Relaxed structures: amorphous C71H17Si12 at 1.800 g/cm³

A learned potential made each cell by melting and quenching, and DFT then relaxed it at 0 K.

A cell of the glass, at a fixed density (C83H20Si14), relaxed in r2SCAN+rVV10:
117
Lattice="10.9167 0 0 0 10.9167 0 0 0 10.9167" pbc="T T T"
C 5.302 1.571 0.139
H 1.187 9.782 0.082
H 1.708 7.093 0.236
C 3.996 2.072 0.329
C 6.549 2.373 0.503
Si 7.963 5.79 0.586
Si 9.525 3.983 0.743
C 3.886 3.363 0.961
H 6.869 10.539 0.982
C 1.3 3.702 1.095
Si 5.632 4.034 1.113
C 7.773 1.577 1.152
C 9.982 7.83 1.181
C 7.766 0.163 1.269
C 2.734 4.046 1.376
C 0.25 4.726 1.363
C 9.005 2.228 1.504
C 8.859 8.801 1.634
C 8.889 10.294 1.643
H 4.135 8.285 1.926
Si 3.025 10.593 1.859
C 10.111 1.469 2.012
C 0.568 5.897 2.035
C 7.376 6.804 2.047
C 10.076 0.036 2.107
C 10.614 7.095 2.163
C 7.728 8.167 2.154
C 2.886 5.062 2.425
C 5.497 5.197 2.538
Si 0.667 2.54 2.614
C 3.761 9.051 2.619
C 1.473 9.787 2.578
H 7.031 8.806 2.707
C 1.817 5.923 2.769
C 6.231 6.346 2.751
C 0.086 10.005 2.784
C 2.333 8.806 3.129
C 4.208 5.03 3.242
Si 2.6 1.433 3.378
H 4.5 9.185 3.419
H 5.836 7.051 3.496
C 10.381 7.605 3.508
C 10.356 9.062 3.739
Si 3.702 3.4 4.136
Si 2.083 7.258 4.129
Si 10.633 3.82 4.432
C 9.864 6.907 4.577
C 9.62 5.459 4.812
Si 3.81 5.922 4.877
C 9.745 9.355 4.947
C 10.258 0.926 5.027
C 9.716 2.254 5.013
Si 1.239 0.927 5.178
H 1.249 7.378 5.344
H 7.094 3.91 5.432
C 2.97 4.276 5.538
C 9.461 10.716 5.465
C 9.441 7.99 5.581
C 8.592 2.483 5.746
C 8.665 5.209 5.797
Si 1.488 3.186 5.898
C 8.017 3.848 6.054
H 5.897 5.633 6.216
C 8.124 7.647 6.21
C 8.395 0.096 6.414
C 4.916 6.059 6.434
H 10.157 7.927 6.44
C 8.091 1.488 6.623
C 8.035 6.274 6.566
C 7.267 8.634 6.766
C 7.564 10.024 7.1
Si 3.439 4.959 7.197
C 4.961 7.331 7.237
H 1.797 6.878 7.363
C 5.984 8.288 7.413
Si 2.108 1.014 7.467
C 7.569 3.613 7.451
C 7.518 2.234 7.728
C 1.733 2.762 7.656
C 2.698 6.532 7.889
C 7.778 5.96 8.004
C 3.765 7.532 7.985
C 6.679 10.369 8.228
C 2.251 3.907 8.34
H 8.822 7.713 8.29
C 5.736 9.323 8.342
C 7.351 4.606 8.383
C 8.369 6.878 8.816
H 10.752 6.965 8.792
C 7.138 1.814 9.008
C 3.594 8.465 8.994
C 1.645 4.809 9.144
C 6.56 0.506 9.166
C 4.612 9.403 9.171
C 2.307 6.125 9.334
H 0.63 4.665 9.486
H 10.077 2.291 9.693
C 6.926 4.171 9.661
C 0.102 7.282 9.802
C 2.399 8.54 9.814
H 3.25 5.978 9.886
C 6.951 2.81 9.993
C 5.497 0.476 10.143
H 0.956 0.856 10.08
C 1.578 7.271 10.077
C 4.472 10.463 10.072
H 5.845 5.932 10.312
C 8.568 7.073 10.258
C 10.488 3.002 10.404
H 7.917 7.928 10.528
C 2.139 9.694 10.479
C 1.568 1.622 10.55
C 6.418 5.082 10.705
C 9.985 7.452 10.656
C 3.179 10.707 10.747
C 2.859 1.253 10.811
C 0.843 2.809 10.882

A cell of the glass, at a fixed density (C83H20Si14), relaxed in r2SCAN+rVV10:
117
Lattice="10.9167 0 0 0 10.9167 0 0 0 10.9167" pbc="T T T"
C 8.907 9.251 0.1
C 9.653 6.293 0.332
Si 0.226 0.123 0.353
C 3.189 5.421 0.417
C 2.093 4.468 0.562
C 10.269 9.377 0.576
C 6.655 8.498 0.665
Si 3.177 2.736 0.84
Si 2.501 0.39 1.021
C 4.941 6.757 0.988
C 7.972 8.765 1.013
C 6.601 4.054 1.068
C 10.65 6.841 1.176
H 9.332 1.392 1.344
C 0.084 2.796 1.258
C 10.809 8.36 1.399
C 4.008 5.762 1.501
C 5.796 7.698 1.535
C 10.402 1.433 1.564
C 5.967 2.813 1.643
C 0.716 6.2 1.94
C 4.659 2.588 2.025
C 1.436 4.797 1.976
H 8.356 8.482 1.981
H 7.271 1.025 2.089
C 7.167 2.102 2.112
C 7.555 4.353 2.239
C 0.743 3.478 2.345
C 0.826 8.563 2.431
C 8.077 3.024 2.493
H 7.17 6.318 2.744
C 1.365 7.261 2.759
C 5.521 8.078 2.831
H 9.05 2.871 2.926
Si 3.055 5.324 3.048
C 7.666 5.419 3.087
Si 1.466 10.173 3.111
Si 10.89 1.119 3.401
H 7.448 8.188 3.414
C 0.846 2.828 3.59
C 2.429 6.967 3.577
H 6.501 0.783 3.662
Si 4.345 1.911 3.727
C 4.949 8.474 3.835
C 8.143 8.163 4.222
C 5.721 0.954 4.392
C 8.346 5.624 4.364
Si 3.334 8.215 4.566
H 8.505 9.113 4.578
C 2.417 9.839 4.714
H 3.24 10.571 4.662
H 8.086 3.015 4.776
C 1.397 3.549 4.838
H 1.016 4.589 4.794
C 8.538 7.022 4.802
C 9.555 1.08 4.919
Si 3.336 3.796 4.895
C 8.482 0.4 5.243
C 8.966 3.37 5.31
C 9.036 4.813 5.306
C 5.988 0.328 5.6
C 9.841 2.373 5.66
C 9.438 7.047 5.926
C 7.41 10.763 5.869
H 2.72 1.932 6.124
C 1.706 9.949 6.135
H 0.798 10.562 6.087
C 9.814 5.67 6.196
H 5.925 4.959 6.318
C 3.676 7.675 6.258
Si 0.64 2.792 6.421
C 4.98 0.081 6.593
H 4.627 7.287 6.615
C 4.028 4.076 6.726
C 9.875 8.136 6.681
C 1.448 8.609 6.803
C 7.692 9.848 6.996
Si 3.064 0.087 7.143
C 2.172 1.801 7.087
C 5.285 4.534 7.1
C 2.733 8.011 7.138
C 10.705 5.379 7.218
C 0.36 7.844 7.166
C 9.018 9.211 7.291
C 0.608 6.445 7.698
C 0.2 4.063 7.833
C 5.36 10.349 7.75
H 7.586 6.055 7.906
C 6.698 9.833 8.021
Si 2.957 3.261 8.062
H 10.253 3.602 8.333
C 5.954 4.582 8.419
C 3.036 7.857 8.541
C 1.578 5.908 8.572
C 9.375 9.362 8.633
C 4.126 10.171 8.615
C 7.108 5.443 8.665
C 1.358 4.419 8.854
H 10.378 9.075 8.935
C 3.988 8.746 9.034
C 2.668 6.633 9.13
C 7.059 9.436 9.356
C 5.69 3.891 9.626
C 8.447 9.497 9.676
Si 4.353 2.625 9.78
H 10.841 0.58 9.883
C 4.911 8.243 9.938
C 7.53 5.356 9.986
H 10.364 2.803 10.133
C 3.465 6.261 10.213
Si 4.309 0.274 10.28
C 6.151 8.887 10.314
C 1.146 4.108 10.36
C 4.582 7.03 10.544
C 8.675 5.902 10.611
C 6.604 4.407 10.658
C 0.143 3.257 10.833

A cell of the glass, at a fixed density (C83H20Si14), relaxed in r2SCAN+rVV10:
117
Lattice="10.9167 0 0 0 10.9167 0 0 0 10.9167" pbc="T T T"
C 4.168 0.226 0.091
C 2.64 4.507 0.058
C 0.895 10.3 0.16
C 9.423 6.11 0.27
C 9.624 2.478 0.369
C 10.569 1.388 0.537
C 10.223 7.282 0.541
C 4.684 9.019 0.709
C 5.815 1.929 0.811
C 5.278 6.692 0.806
H 6.577 1.13 0.851
Si 6.915 3.508 0.916
C 4.571 10.329 1.165
C 2.681 5.008 1.285
C 8.844 3.131 1.518
C 5.151 7.933 1.466
H 2.05 5.854 1.559
C 0.989 10.643 1.571
C 0.301 0.972 1.752
H 5.378 1.912 1.815
Si 9.192 5.022 1.787
H 2.251 8.11 1.775
Si 5.415 5.286 2.026
C 9.934 7.795 1.959
H 5.087 10.708 2.026
H 3.75 3.409 2.213
C 3.651 4.496 2.287
C 8.502 8.099 2.293
H 10.49 5.06 2.517
C 1.662 10.04 2.609
H 9.821 10.435 2.558
C 2.1 8.581 2.754
C 5.327 8.016 2.939
C 8.064 9.289 2.852
C 8.795 10.515 2.891
C 0.297 1.631 2.986
Si 7.737 6.522 2.98
Si 9.461 2.338 3.174
C 10.648 7.647 3.193
C 8.361 0.832 3.336
H 3.343 4.74 3.311
C 5.85 6.594 3.436
C 2.181 0.074 3.549
C 1.071 7.85 3.581
C 5.917 0.288 3.682
C 7.006 1.193 3.746
Si 3.714 8.721 3.734
Si 6.462 9.412 3.747
C 1.43 1.3 3.794
C 3.525 10.605 3.927
C 4.576 0.656 4.045
C 6.741 2.484 4.309
C 9.911 7.117 4.424
C 4.337 1.982 4.469
C 5.427 2.845 4.571
C 9.027 3.443 4.568
C 8.659 6.588 4.575
C 1.847 2.208 4.826
C 7.723 3.399 4.948
C 1.222 7.562 5.004
C 3.142 2.497 5.143
H 9.731 4.082 5.096
H 1.059 2.806 5.285
Si 5.299 6.489 5.295
C 10.87 7.145 5.476
C 3.728 7.875 5.478
C 6.324 9.48 5.61
Si 5.194 4.192 5.783
H 9.905 10.029 5.904
C 2.282 7.677 5.954
C 7.133 4.202 6.121
Si 7.755 6.072 6.156
C 3.546 3.369 6.293
Si 4.712 9.197 6.312
C 6.735 10.665 6.333
C 9.358 10.882 6.289
C 7.982 0.337 6.351
C 10.573 6.916 6.789
C 8.353 1.627 7.006
C 9.678 1.14 7.08
H 9.56 5.153 7.147
C 5.729 0.403 7.238
H 1.768 2.902 7.318
C 1.878 7.696 7.324
C 2.773 3.33 7.407
C 9.381 6.226 7.36
C 4.573 10.52 7.513
Si 7.215 2.944 7.612
C 5.821 1.719 7.825
C 0.568 7.367 7.767
H 9.863 3.473 8.004
H 2.579 0.144 8.126
H 2.621 7.924 8.077
C 10.363 1.461 8.291
C 3.59 0.09 8.544
H 4.363 7.57 8.549
H 0.258 10.432 8.563
C 10.021 2.737 8.792
C 3.29 3.361 8.764
C 9.612 6.443 8.83
Si 4.375 1.826 8.977
C 10.884 0.433 9.072
C 10.793 7.226 9.066
C 4.545 7.717 9.607
Si 7.937 4.158 9.727
H 5.155 5.675 9.831
C 2.847 3.968 9.857
C 8.989 5.784 9.885
C 3.517 10.207 9.921
C 9.425 3.026 10.017
C 5.032 6.624 10.349
C 4.3 8.91 10.253
C 2.082 9.731 10.298
C 0.104 0.465 10.441
C 0.127 7.775 10.372
C 1.062 8.91 10.482
C 4.75 1.446 10.736

A cell of the glass, at a fixed density (C83H20Si14), relaxed in r2SCAN+rVV10:
117
Lattice="10.9167 0 0 0 10.9167 0 0 0 10.9167" pbc="T T T"
H 3.95 8.626 0.001
C 8.222 8.523 0.108
C 9.132 5.522 0.188
C 6.078 6.03 0.28
C 6.051 3.542 0.477
C 4.234 9.529 0.563
C 6.783 4.917 0.683
C 4.002 4.873 0.835
Si 7.004 1.898 0.904
Si 6.724 7.775 0.859
C 4.666 3.681 1.153
C 8.207 5.019 1.327
H 3.403 7.287 1.289
Si 9.738 9.108 1.296
C 5.538 9.287 1.267
Si 2.515 9.903 1.478
C 2.837 5.264 1.578
H 10.409 0.71 1.741
C 2.653 6.644 1.718
C 5.732 0.843 1.845
Si 8.743 3.202 1.789
C 4.032 2.76 2.015
C 6.123 10.32 1.965
C 4.57 1.412 2.302
C 2.081 4.354 2.379
C 7.478 7.167 2.434
C 1.705 7.201 2.538
C 9.807 0.508 2.635
C 2.718 3.062 2.634
C 8.09 5.916 2.579
C 9.17 10.177 2.675
C 1.818 8.669 2.798
C 0.859 4.918 2.943
C 10.038 2.903 2.977
C 0.722 6.301 3.038
Si 3.201 0.499 3.18
Si 7.446 9.886 3.239
C 9.865 1.582 3.544
C 7.344 8.044 3.517
C 2.31 2.07 3.602
H 10.771 6.696 3.561
C 10.767 4.047 3.699
C 8.384 5.461 3.901
C 1.229 9.266 4.01
H 0.762 10.246 4.001
Si 3.292 9.22 4.195
C 9.472 4.637 4.384
H 7.08 10.742 4.394
C 1.527 2.302 4.758
C 7.244 7.418 4.768
C 0.66 3.522 4.918
C 7.505 6.043 4.906
H 9.591 9.975 4.867
H 1.827 7.567 5.147
H 1.273 4.362 5.298
C 1.439 8.585 5.255
Si 9.749 1.349 5.411
C 9.333 3.951 5.566
H 5.065 6.791 5.554
C 6.633 5.333 5.841
C 6.877 8.232 5.844
H 2.282 0.644 5.887
C 1.637 1.517 5.928
C 10.507 3.169 5.891
C 9.644 10.371 5.902
C 5.359 5.871 6.044
C 8.102 3.393 6.078
C 8.2 2.011 6.194
C 6.873 4.016 6.314
C 0.773 8.736 6.552
C 6.696 9.186 6.597
C 10.427 9.372 6.729
C 7.227 1.246 6.832
C 4.419 5.208 6.831
Si 7.938 10.456 6.924
C 5.856 3.269 6.995
H 3.461 5.675 7.019
H 3.478 1.753 7.053
C 1.067 1.871 7.204
C 0.034 2.807 7.225
H 10.873 5.459 7.204
C 6.071 1.881 7.312
C 4.673 3.96 7.346
H 3.347 8.277 7.336
H 9.193 5.828 7.531
C 1.277 7.987 7.74
C 3.763 1.235 7.959
H 3.933 3.5 7.985
C 10.172 5.669 8.019
C 2.626 7.803 8.013
C 9.784 8.975 7.968
C 5.135 1.189 8.187
C 8.776 9.796 8.408
C 1.359 1.215 8.472
C 10.265 3.12 8.459
Si 10.655 7.447 8.717
C 2.705 0.794 8.78
C 10.009 4.427 8.906
H 8.039 2.606 9.122
C 3.224 7.135 9.083
C 9.939 1.834 9.21
C 0.271 1.018 9.361
C 8.563 1.732 9.512
Si 5.772 0.341 9.625
C 3.926 6.568 9.941
C 2.949 0.065 9.992
C 9.503 4.53 10.24
Si 8.564 10.107 10.182
C 7.598 0.815 10.303
H 5.817 3.52 10.312
C 0.471 0.015 10.41
C 4.272 10.599 10.437
H 9.305 3.527 10.641
Si 9.652 7.277 10.849
C 1.827 10.588 10.796
C 4.651 5.829 10.866
C 10.267 10.294 10.914

A cell of the glass, at a fixed density (C83H20Si14), relaxed in r2SCAN+rVV10:
117
Lattice="10.9167 0 0 0 10.9167 0 0 0 10.9167" pbc="T T T"
C 3.859 2.347 0.139
Si 3.44 10.561 0.22
H 9.606 2.008 0.275
C 10.074 8.622 0.256
H 1.824 1.558 0.402
H 4.878 2.026 0.402
Si 8.255 7.992 0.383
C 3.625 3.809 0.519
Si 9.333 4.486 0.48
H 5.534 8.492 0.514
Si 9.789 10.58 0.483
C 8.767 2.631 0.644
C 2.828 1.335 0.783
C 2.347 9.194 0.925
H 3.594 6.428 1.036
C 5.943 9.385 1.002
C 0.775 5.466 1.218
Si 7.549 5.825 1.182
C 7.319 9.39 1.208
C 5.003 10.405 1.257
C 8.052 10.615 1.337
Si 0.646 8.448 1.356
H 0.294 3.384 1.556
C 10.853 4.395 1.761
C 3.72 4.464 1.793
C 3.64 5.835 1.948
C 0.867 6.674 1.885
C 7.57 0.832 2.001
C 8.296 2.085 1.997
C 2.899 8.674 2.006
C 5.18 0.38 2.325
C 2.824 1.282 2.28
H 0.706 1.611 2.498
H 3.841 3.829 2.67
C 6.43 0.751 2.909
C 4.007 0.985 2.962
C 1.645 1.487 3.03
C 10.177 4.602 3.071
C 3.031 8.004 3.145
C 8.363 2.713 3.216
C 3.498 6.594 3.169
C 0.459 6.728 3.208
C 9.112 3.877 3.611
C 10.505 5.799 3.76
Si 0.432 8.392 3.97
C 6.446 1.404 4.151
C 7.426 2.399 4.322
C 4.06 1.15 4.376
C 1.646 1.457 4.41
C 3.705 6.053 4.408
C 2.393 8.634 4.399
H 2.551 9.716 4.414
H 4.054 5.029 4.508
C 8.466 4.34 4.799
C 9.729 6.369 4.795
H 0.718 1.573 4.963
C 5.305 1.19 5.055
C 2.864 1.317 5.117
C 8.627 5.66 5.244
C 9.973 7.734 5.19
C 7.491 3.446 5.271
H 7.285 9.936 5.361
C 3.53 6.808 5.592
C 2.87 8.016 5.655
C 8.063 10.422 5.946
H 5.51 3.778 6
C 7.667 6.233 6.091
C 9.095 8.29 6.104
C 6.546 3.919 6.364
H 0.488 4.877 6.416
C 9.149 9.736 6.391
C 5.357 1.155 6.468
C 2.946 1.311 6.529
C 7.827 0.725 6.617
C 6.709 5.391 6.639
C 7.925 7.536 6.654
C 3.875 6.288 6.921
H 8.712 1.235 6.987
C 2.713 8.642 7.007
C 6.666 1.214 7.105
H 2.026 1.351 7.087
C 4.129 1.215 7.224
C 3.352 5.153 7.343
C 10.833 1.341 7.61
C 1.563 8.961 7.596
C 0.154 2.547 7.712
C 7.149 7.936 7.749
C 6.554 3.426 7.84
Si 0.742 4.284 7.755
C 4.532 7.327 7.78
H 5.321 10.096 7.847
Si 10.165 10.549 7.795
C 2.679 4.18 7.914
C 6.287 5.679 7.935
C 3.935 8.531 7.858
C 6.841 2.144 8.221
C 5.975 7.065 8.296
C 0.475 9.187 8.27
C 4.639 9.649 8.58
C 3.949 1.102 8.742
C 6.372 4.527 8.716
Si 8.059 8.849 9.048
C 3.252 3.536 9.127
H 2.389 6.107 9.163
Si 10.259 8.05 9.344
H 5.304 9.173 9.312
C 3.947 10.771 9.32
C 7.541 1.797 9.441
H 5.958 7.173 9.389
Si 8.559 0.152 9.456
C 3.671 2.301 9.531
Si 10.589 5.583 9.526
C 2.332 5.602 10.119
C 3.188 4.444 10.288
C 7.676 2.711 10.491
Si 6.848 4.373 10.453
C 1.123 5.627 10.747
